Relaxed point defects in Y5Zr3N8 (R-3m)

Each is one defect in a periodic cell, named by the atoms that it adds and removes. Nearby atoms may have rearranged, and its site needn't be the most stable one. Unless it was free, the lattice is the bulk crystal's, which may come from another functional.

One interstitial Se atom (N32SeY20Zr12), relaxed in r2SCAN with the lattice free:
65
Lattice="6.8205 3.9732 -5.5696 0.0304 7.8957 5.5722 6.7662 -3.9062 5.5506" pbc="T T T"
Y 8.508 4.921 -2.833
Y 10.22 2.072 -2.715
Y 6.769 2.097 -2.643
Y 6.839 7.939 -2.617
N 1.73 1.08 -1.258
N 5.036 1.068 -1.283
N 8.533 1.079 -1.264
N 11.823 1.131 -1.262
N 3.372 3.926 -1.257
N 6.747 3.897 -1.28
N 10.192 3.956 -1.246
N 8.079 6.432 -1.247
Y 13.547 0.108 0.012
Zr 3.422 0.17 0.045
Zr 5.009 2.918 0.046
Zr 6.701 5.546 0.01
Y 10.092 6.062 0.005
Y 6.775 0.064 0.071
Zr 10.155 0.136 0.057
Zr 8.522 2.939 0.068
Zr 11.896 3.085 0.05
Se 6.893 7.908 1.187
N 10.168 2.054 1.343
N 1.717 -0.932 1.388
N 5.044 -0.932 1.375
N 8.497 -0.93 1.364
N 3.359 2.036 1.377
N 6.772 2.062 1.376
N 5.108 4.943 1.39
N 8.411 4.879 1.362
Y 3.463 4.026 2.74
Y 6.759 -1.877 2.846
Y 10.128 -1.871 2.81
Y 8.449 1.05 2.847
Y 11.815 1.076 2.775
Y 10.174 4.007 2.783
Y 5.073 1.047 2.853
Y 6.789 3.971 2.856
Y 5.041 6.948 2.928
Y 8.587 6.932 2.977
N 11.801 3.056 4.224
N 13.547 6.086 4.225
N 6.75 0.079 4.338
N 5.142 3.054 4.323
N 8.406 3.053 4.309
N 1.938 3.654 4.335
N 6.806 5.93 4.307
N 10.189 6.006 4.287
N 3.474 6.07 4.293
Zr 11.662 5.156 5.526
Zr 8.426 -0.888 5.612
Zr 6.751 2.014 5.62
Y 10.154 2.072 5.583
Zr 5.19 5.009 5.64
Zr 8.434 4.996 5.628
Zr 2.023 5.284 5.582
N 6.723 -1.831 6.905
N 5.101 1.031 6.915
N 8.391 1.057 6.907
N 6.78 4.027 6.914
N 3.456 4.136 6.934
N 10.162 4.118 6.897
N 11.811 6.974 6.897
Y 8.45 3.089 8.346
Y 5.091 3.044 8.352
